Relaxed structures: amorphous Sn38Zn29Al25Ga8 oxide

A learned potential made each cell by melting and quenching, and DFT then relaxed it at 0 K.

A cell of the glass, with its volume free (Al9Ga3O59Sn15Zn11), relaxed in r2SCAN+rVV10:
97
Lattice="10.4704 0 0 0 10.4704 0 0 0 10.4704" pbc="T T T"
O 7.321 0.44 0.143
Sn 6.266 6.813 0.292
Sn 4.546 3.338 0.362
Zn 9.302 6.465 0.432
Sn 9.239 0.801 0.773
O 0.724 1.58 0.87
Zn 7.48 3.476 0.917
O 5.582 5.031 0.999
Al 2.851 8.096 0.987
O 1.272 9.277 1.018
O 2.264 6.37 1.059
O 3.775 9.988 1.14
Zn 5.807 0.656 1.331
Sn 10.411 3.478 1.35
O 4.696 7.63 1.29
O 8.826 4.756 1.638
O 7.724 7.127 1.643
O 3.147 2.436 1.704
O 5.965 2.564 1.73
Sn 2.146 0.557 1.881
O 9.112 10.002 2.317
O 9.11 2.195 2.364
O 1.268 4.126 2.624
O 10.29 6.766 2.583
Zn 0.033 8.705 2.649
Zn 5.096 5.79 2.703
O 6.118 10 2.848
O 2.652 8.036 2.864
Ga 8.457 6.048 3.044
Sn 4.518 8.913 3.012
Sn 1.719 6.122 3.058
Al 2.902 3.302 3.258
O 3.493 4.983 3.281
O 0.889 0.38 3.523
Zn 6.22 2.992 3.712
O 3.278 10.447 3.685
O 6.7 4.987 3.812
Sn 9.339 0.863 3.915
O 5.272 7.33 3.943
O 4.376 2.579 4.152
O 7.483 1.739 4.493
O 0.614 8.564 4.746
Zn 6.705 10.404 4.667
O 8.344 6.764 4.815
Al 1.946 9.769 4.819
O 2.076 3.112 4.864
O 9.873 4.301 5.036
O 1.904 6.144 5.044
O 8.512 9.779 5.033
Al 3.81 1.359 5.283
Sn 6.236 6.324 5.325
Zn 3.148 4.7 5.365
O 5.038 0.047 5.561
O 9.93 1.659 5.65
Al 0.502 3.087 5.664
O 2.267 0.63 5.919
O 3.015 8.558 5.937
Sn 9.512 8.407 6.047
O 4.707 5.26 6.248
Al 9.187 5.405 6.161
Zn 8.139 2.268 6.323
Al 1.619 7.345 6.358
O 10.315 6.643 6.63
O 5.78 7.878 6.644
Al 4.554 9.172 6.605
O 7.482 5.924 6.912
O 3.879 2.158 7.025
O 6.462 3.196 6.976
O 0.72 8.842 7.296
O 1.058 2.902 7.403
O 9.001 4.049 7.513
Ga 2.179 1.45 7.566
O 8.238 8.452 7.622
O 7.381 0.908 7.712
O 2.374 6.24 7.731
Ga 4.077 5.49 7.965
Al 6.86 7.325 8.003
Sn 5.531 1.696 8.066
O 4.916 10.099 8.095
Sn 7.228 4.479 8.359
O 5.605 6.117 8.748
Zn 10.248 3.241 8.772
Sn 7.719 9.89 8.94
O 1.996 0.344 9.013
Sn 0.913 9.091 9.285
O 3.42 4.52 9.479
O 6.546 8.361 9.485
O 6.318 3.276 9.619
O 7.863 6.01 9.569
O 2.771 8.163 9.642
Zn 3.774 10.09 9.61
O 9.623 10.084 9.615
Sn 1.763 5.942 9.664
O 0.177 7.226 9.748
O 4.512 1.57 9.843
O 0.515 4.469 10.123
O 9.084 2.661 10.281

A cell of the glass, with its volume free (Al11Ga3O63Sn15Zn12), relaxed in r2SCAN+rVV10:
104
Lattice="10.737 0 0 0 10.737 0 0 0 10.737" pbc="T T T"
Sn 4.264 5.15 0.08
O 9.603 0.648 0.19
O 0.02 5.529 0.296
Sn 2.425 2.16 0.636
O 5.15 3.46 0.675
Zn 4.614 9.841 0.707
O 2.559 4.297 0.8
O 1.348 0.414 0.889
O 7.652 4.826 0.876
Al 9.467 4.522 1.007
O 0.47 8.203 1.129
Al 1.714 9.45 1.141
O 4.127 1.033 1.497
O 6.875 1.874 1.556
Sn 6.284 7.279 1.559
O 8.084 10.078 1.65
O 5.269 5.596 1.908
Sn 10.374 1.007 1.958
O 0.82 2.635 1.994
Sn 0.626 6.52 2.229
O 5.11 8.717 2.188
Sn 6.407 3.777 2.275
O 7.868 7.186 2.644
O 10.056 4.989 2.659
O 2.53 6.667 2.691
O 2.43 9.513 2.738
Al 7.516 0.649 2.804
Zn 8.974 8.782 2.863
O 8.911 1.792 3.146
Ga 4.442 0.998 3.331
O 10.645 10.357 3.34
Zn 3.708 5.262 3.499
Sn 3.7 8.308 3.645
O 10.332 7.521 3.697
Zn 1.266 3.035 3.784
O 4.969 3.708 3.795
O 7.684 4.133 3.841
Zn 8.604 5.858 3.801
O 6.195 1.18 3.924
O 2.882 1.727 3.996
Zn 1.781 0.026 4.067
O 7.844 9.97 4.12
O 4.448 10.142 4.329
O 4.653 6.717 4.355
O 2.221 4.438 4.615
Sn 9.019 2.849 5.011
Zn 9.615 10.479 5.034
O 0.172 1.988 5.076
Sn 6.22 10.27 5.327
Zn 3.578 2.964 5.372
Zn 6.115 4.219 5.382
Al 10.112 7.458 5.454
O 8.525 6.782 5.565
O 3.063 8.279 5.608
O 5.974 8.349 5.779
O 8.545 1.056 5.884
O 10.117 4.487 5.883
O 1.683 10.58 5.949
O 0.863 6.918 6.135
Al 4.446 7.187 6.146
O 10.348 9.062 6.183
O 7.542 3.385 6.338
Sn 1.494 5.029 6.418
Al 1.563 8.791 6.389
O 5.903 5.895 6.526
Al 7.14 7.223 6.507
Al 1.029 1.369 6.565
O 2.054 2.801 6.838
O 3.336 5.792 6.776
O 4.76 3.287 6.883
O 5.964 0.563 6.974
Sn 7.504 1.699 7.53
Al 9.607 4.482 7.643
Ga 4.724 4.935 7.764
O 9.392 2.741 7.863
O 4.603 7.688 8.018
O 7.439 7.908 8.042
O 0.448 0.752 8.113
O 1.605 8.766 8.139
Zn 10.362 9.725 8.131
Zn 3.357 2.578 8.238
O 0.554 4.877 8.227
O 8.473 0.353 8.734
O 8.475 5.238 8.67
O 3.338 4.489 9.103
O 6.766 2.676 9.238
Ga 6.187 7.247 9.152
Sn 3.05 7.946 9.209
O 5.915 5.274 9.34
Sn 10.161 1.865 9.452
O 9.674 8.795 9.624
O 3.747 1.665 9.827
Al 7.565 4.263 9.781
O 1.152 2.883 9.928
Al 1.463 4.755 9.86
O 1.881 6.547 9.899
Zn 10.734 7.319 10.059
Sn 8.11 9.846 10.336
O 6.1 10.515 10.355
O 9.162 3.29 10.536
Sn 5.642 1.69 10.633
O 4.619 7.13 10.565
O 7.114 7.997 10.65
O 2.968 9.28 10.664

A cell of the glass, with its volume free (Al9Ga3O59Sn15Zn11), relaxed in r2SCAN+rVV10:
97
Lattice="10.5683 0 0 0 10.5683 0 0 0 10.5683" pbc="T T T"
Zn 2.929 5.563 0.171
O 9.825 6.154 0.336
O 4.575 6.585 0.263
Zn 10.431 9.975 0.368
Zn 10.541 4.379 0.664
O 6.485 8.213 0.657
Al 2.323 8.374 0.724
Ga 7.809 2.964 0.885
O 5.99 2.589 1.007
O 8.93 8.846 1.027
Sn 7.346 10.072 0.958
O 8.471 1.163 1.082
O 1.958 3.937 1.06
O 3.987 9.097 1.381
Zn 3.24 0.414 1.466
Al 5.896 6.683 1.457
O 1.499 9.753 1.459
O 9.313 3.481 1.803
O 7.391 5.882 1.916
Sn 8.938 7.059 1.861
O 2.439 7.244 2.208
O 3.803 2.064 2.515
O 6.344 0.087 2.675
O 1.043 1.67 2.721
O 9.96 10.393 2.738
Sn 9.446 1.728 2.965
Sn 2.254 3.217 3.041
Sn 5.696 2.129 3.084
O 5.228 6.977 3.052
Al 1.159 10.444 3.12
O 10.266 7.264 3.296
Sn 3.848 8.389 3.307
O 7.62 2.547 3.437
O 0.622 4.457 3.486
O 3.027 10.283 3.535
O 5.661 4.117 3.634
Sn 1.47 6.313 3.727
O 3.08 4.898 3.904
O 7.773 8.438 4.043
Zn 9.626 9.086 4.315
Zn 6.457 7.221 4.579
Zn 7.527 4.072 4.66
O 2.633 7.641 4.749
O 0.835 9.821 4.734
Sn 6.734 10.128 4.739
O 8.522 0.429 4.764
O 9.949 2.478 4.847
O 5.282 1.06 4.883
O 5.058 8.963 4.917
Al 3.558 0.479 5.079
O 2.719 2.064 5.071
Ga 10.446 4.227 5.249
Sn 4.677 4.753 5.234
O 8.851 5.2 5.582
O 0.71 6.011 5.652
Al 9.226 1.391 6.035
O 5.417 6.462 5.986
Ga 1.577 8.673 6.014
O 6.219 3.722 6.122
O 10.251 8.288 6.344
O 3.006 9.993 6.491
Al 2.373 2.812 6.595
O 3.365 4.323 6.64
Al 9.643 6.56 6.592
O 0.879 3.709 6.749
Zn 4.242 8.153 6.676
O 7.269 9.958 6.752
O 8.436 2.41 7.249
O 10.056 0.453 7.298
O 2.487 7.433 7.314
O 8.238 7.352 7.427
Sn 1.837 5.523 7.455
Zn 6.485 6.705 7.832
Sn 9.022 9.236 7.757
O 2.446 1.813 8.008
Sn 6.857 3.496 7.999
O 10.561 6.089 8.116
O 5.472 8.398 8.224
Zn 6.454 0.202 8.255
Zn 2.429 10.505 8.402
O 5.635 1.977 8.559
O 6.345 5.148 8.837
Sn 9.506 1.705 8.987
O 2.539 4.554 9.108
O 10.285 8.697 9.25
O 8.239 10.541 9.256
O 0.044 3.366 9.521
O 8.011 2.969 9.647
Al 0.096 7.03 9.603
O 2.975 9.254 9.715
Sn 1.909 2.694 9.782
O 0.613 0.886 9.88
Sn 4.833 8.567 10.077
Al 5.169 1.727 10.237
O 1.68 7.05 10.325
O 5.726 10.567 10.296
O 3.449 1.602 10.485

A cell of the glass, with its volume free (Al10Ga4O60Sn14Zn11), relaxed in r2SCAN+rVV10:
99
Lattice="10.5816 0 0 0 10.5816 0 0 0 10.5816" pbc="T T T"
O 9.777 3.577 0.061
O 0.227 0.916 0.179
Sn 1.997 4.642 0.185
O 9.126 9.637 0.411
O 0.483 5.915 0.63
Zn 9.16 5.203 0.824
O 5.866 5.297 1.162
Al 6.866 0.966 1.361
Sn 7.81 8.388 1.428
Sn 0.335 9.858 1.404
O 8.269 1.944 1.574
Sn 10.228 2.407 1.579
Zn 4.82 3.71 1.603
Al 3.315 8.96 1.642
O 1.448 3.361 1.656
O 8.252 6.495 1.874
O 3.15 7.314 2.016
O 2.131 10.2 2.072
O 5.697 2.026 2.19
O 7.402 10.151 2.415
Al 6.716 5.927 2.548
O 4.685 9.596 2.491
O 9.336 4.105 2.599
O 10.48 0.786 2.892
Zn 7.562 3.112 3.005
O 3.669 4.723 3.006
O 9.818 8.819 2.973
O 6.516 7.584 3.193
Zn 4.809 0.788 3.428
Zn 2.246 3.37 3.435
Al 2.946 6.346 3.384
O 6.67 4.641 3.702
O 3.043 1.619 3.831
O 1.197 6.261 3.79
Sn 8.814 10.488 3.909
Ga 5.1 8.535 4.019
Sn 10.298 4.921 4.179
Sn 1.665 0.206 4.281
O 0.397 3.072 4.323
Al 0.239 7.8 4.272
O 1.653 8.866 4.256
O 8.039 1.708 4.439
O 9.33 6.622 4.441
Zn 4.935 4.394 4.614
O 3.945 7.098 4.668
O 5.305 10.184 4.927
Zn 7.715 7.397 5.116
O 5.211 2.472 5.209
O 2.84 3.837 5.33
O 10.317 0.3 5.397
O 8.042 9.412 5.406
Al 6.852 2.148 5.726
Al 3.521 2.183 5.709
Zn 9.797 2.298 5.688
O 5.999 7.987 5.896
O 2.565 0.707 6.052
O 0.002 8.114 6.069
O 0.2 5.136 6.242
O 7.89 3.43 6.343
O 5.496 5.187 6.324
Al 6.434 9.796 6.257
Sn 4.494 6.901 6.679
O 6.765 0.863 6.866
Ga 10.146 9.694 6.875
Ga 10.076 6.619 7.041
Sn 1.894 4.268 7.053
O 8.212 6.774 7.076
O 0.432 2.631 7.161
O 2.815 6.063 7.379
O 3.285 2.791 7.522
Sn 6.99 4.75 7.622
Zn 2.246 0.728 7.943
O 3.791 8.468 7.896
O 6.287 9.291 8.034
O 8.967 9.345 8.313
O 0.648 10.347 8.278
O 0.55 7.017 8.545
O 8.73 4.768 8.588
O 6.046 6.388 8.6
Zn 7.083 1.481 8.674
O 6.075 3.201 8.682
Sn 9.934 3.226 8.726
Sn 7.552 7.865 8.7
O 8.979 1.464 8.837
O 3.952 0.795 8.97
Ga 4.336 2.651 9.043
O 1.221 4.178 8.987
Sn 2.423 7.694 9.101
Al 9.81 0.005 9.448
Sn 5.061 9.8 9.513
O 3.199 6.149 10.097
O 8.759 7.135 10.107
Al 10.479 7.178 10.165
O 6.369 0.554 10.314
Zn 5.137 6.347 10.38
O 6.37 8.299 10.521
O 0.969 8.517 10.544
O 3.569 8.931 10.451
O 3.693 3.479 10.568

A cell of the glass, with its volume free (Al9Ga3O59Sn15Zn11), relaxed in r2SCAN+rVV10:
97
Lattice="10.5588 0 0 0 10.5588 0 0 0 10.5588" pbc="T T T"
O 2.171 3.138 0.013
O 0.675 5.174 0.2
O 3.975 9.971 0.332
O 6.63 10.544 0.315
O 1.399 0.876 0.552
Sn 8.198 1.294 0.648
O 4.124 5.029 0.758
Sn 9.975 6.729 0.767
Ga 6.857 8.626 0.833
O 4.557 2.184 1.074
O 9.521 2.985 1.139
Zn 2.344 5.823 1.175
O 5.503 7.437 1.169
Zn 3.644 8.202 1.238
Zn 0.374 9.844 1.272
Sn 0.89 2.886 1.51
O 8.411 7.801 1.519
O 7.137 4.839 1.593
Sn 3.189 0.651 1.704
O 9.272 0.127 2.009
O 0.906 6.995 2.1
Sn 5.401 5.652 2.22
O 7.209 2.187 2.309
O 2.222 9.502 2.302
Al 5.45 2.311 2.615
Sn 8.494 3.811 2.746
O 1.552 4.389 2.708
O 3.667 6.556 2.738
O 1.976 1.814 2.869
O 9.495 5.589 2.867
O 6.61 9.382 2.892
O 4.658 0.773 3.145
Zn 8.093 7.083 3.291
O 5.04 3.856 3.444
Ga 8.257 10.06 3.401
Al 0.673 5.866 3.46
O 10.15 2.665 3.63
Al 5.328 9.907 3.988
O 6.54 6.187 4.06
O 8.934 8.55 4.22
Zn 2.069 9.275 4.179
Al 3.526 7.033 4.382
Sn 1.562 3.028 4.48
O 1.726 7.267 4.529
O 4.178 8.638 4.486
O 8.107 3.787 4.728
O 7.904 0.701 4.779
O 0.824 4.836 5.007
Al 4.382 4.076 5.166
Sn 9.235 2.071 5.338
O 3.232 2.843 5.403
O 3.595 5.67 5.476
O 5.581 0.001 5.578
O 2.384 10.29 5.723
Sn 7.128 5.268 5.813
O 0.607 2.029 6.004
O 10.04 6.757 5.982
O 10.163 10.274 6.048
Sn 9.153 8.603 6.193
O 5.732 3.965 6.255
Sn 1.441 6.22 6.302
Al 6.968 0.507 6.542
Zn 4.039 9.813 6.507
Al 1.079 0.378 6.654
O 7.629 7.068 6.766
O 8.233 1.822 7.016
O 7.544 9.486 7.114
O 8.2 4.54 7.377
O 2.397 7.5 7.515
Zn 6.636 3.068 7.927
O 0.525 5.336 7.887
Sn 9.238 6.152 7.925
O 5.47 6.695 7.85
Al 6.467 8.181 7.939
O 6.051 1.176 7.977
O 9.901 8.123 8.08
O 4.893 9.21 8.165
O 1.483 10.534 8.342
Zn 9.327 2.04 8.628
O 0.61 2.566 8.745
O 3.042 4.709 8.7
Sn 3.784 6.589 8.737
Zn 1.318 8.582 8.947
O 3.604 1.614 9.167
O 5.749 4.19 9.246
Ga 1.233 4.277 9.214
Sn 5.128 0.213 9.436
Al 1.788 1.38 9.412
Zn 8.967 9.238 9.397
O 7.239 8.349 9.532
O 9.383 0.461 9.813
O 7.828 2.678 9.775
O 8.779 5.904 9.862
Sn 4.133 3.464 10.059
Zn 7.405 4.552 10.205
O 2.751 7.393 10.219
O 0.059 8.486 10.494

A cell of the glass, with its volume free (Al11Ga3O63Sn15Zn12), relaxed in r2SCAN+rVV10:
104
Lattice="10.6422 0 0 0 10.6422 0 0 0 10.6422" pbc="T T T"
Zn 7.176 6.828 0.249
O 7.564 1.403 0.291
Sn 8.311 3.294 0.276
O 8.511 5.239 0.391
O 0.557 5.201 0.454
O 1.677 2.456 0.624
Ga 4.442 8.393 0.581
O 0.55 7.896 0.937
O 9.986 0.17 1.023
Ga 9.803 6.517 0.997
O 7.345 9.689 1.199
Sn 2.912 0.779 1.269
O 5.954 5.657 1.346
O 3.42 7.131 1.58
O 4.272 9.984 1.552
Sn 2.018 4.588 1.669
O 8.569 7.514 2.082
Sn 7.64 0.947 2.234
O 8.822 2.697 2.186
O 1.617 10.187 2.233
Sn 1.792 8.091 2.537
O 5.709 8.092 2.53
O 6.235 2.644 2.569
O 3.809 4.494 2.68
Al 7.494 8.809 2.801
Al 10.532 10.293 2.809
Sn 4.884 6.261 2.91
O 1.368 6.12 3.023
O 3.193 1.706 3.145
O 9.193 5.211 3.23
Al 4.788 9.498 3.232
O 8.784 10.17 3.214
O 1.157 3.6 3.279
O 6.263 10.565 3.258
Sn 7.923 3.673 3.736
O 0.235 1.045 3.834
Sn 4.711 2.95 3.817
O 0.307 8.733 3.778
O 3.213 8.739 3.816
Al 1.622 2.049 3.97
Zn 8.783 6.93 4.023
O 6.178 4.69 4.191
Sn 0.226 5.041 4.447
O 7.703 1.718 4.496
O 7.396 8.085 4.499
O 4.556 6.719 4.858
Al 6.437 0.398 5
O 5.088 9.715 4.995
Zn 9.555 1.503 5.08
O 9.437 3.648 5.219
O 5.168 1.599 5.431
O 3.883 3.934 5.377
O 10.189 6.748 5.409
Al 0.41 8.303 5.496
O 1.836 2.16 5.701
Sn 3.764 8.523 5.811
O 1.522 4.951 5.952
Sn 5.29 5.214 6.062
O 1.973 7.717 6.245
Al 7.037 8.185 6.233
O 7.291 10.138 6.245
O 0.033 9.821 6.325
Al 2.512 3.556 6.57
O 6.859 6.373 6.677
Zn 1.235 0.643 6.811
O 3.112 10.385 6.84
Al 4.329 1.154 6.937
O 9.414 1.511 7.018
Zn 8.63 3.284 7.023
O 6.634 3.873 7.037
Al 1.96 6.109 7.249
O 5.336 8.336 7.171
O 8.535 8.237 7.26
O 3.761 5.917 7.364
Sn 8.964 10.228 7.418
O 3.747 2.679 7.635
Al 7.199 5.221 8.044
O 1.793 4.23 8.239
O 8.953 4.97 8.201
Zn 9.531 6.948 8.193
O 5.018 0.471 8.445
O 1.495 1.594 8.539
O 0.797 6.703 8.476
Zn 6.036 9.47 8.636
Zn 4.691 7.086 8.657
Zn 3.173 10.148 8.838
O 7.684 10.306 9
O 10.23 10.08 9.103
Zn 0.084 4.543 9.237
O 6.042 5.799 9.237
Sn 2.837 2.909 9.449
O 3.324 8.267 9.583
O 9.871 2.755 9.792
Zn 5.939 1.505 9.866
O 6.51 3.425 9.932
Zn 1.458 7.825 9.91
Sn 0.357 1.061 10.105
O 8.959 7.579 10.083
O 5.883 8.197 10.139
O 2.037 10.481 10.339
Sn 8.781 9.542 10.517
O 4.136 1.816 10.633
O 3.451 4.533 10.569
Ga 5.313 4.663 10.587
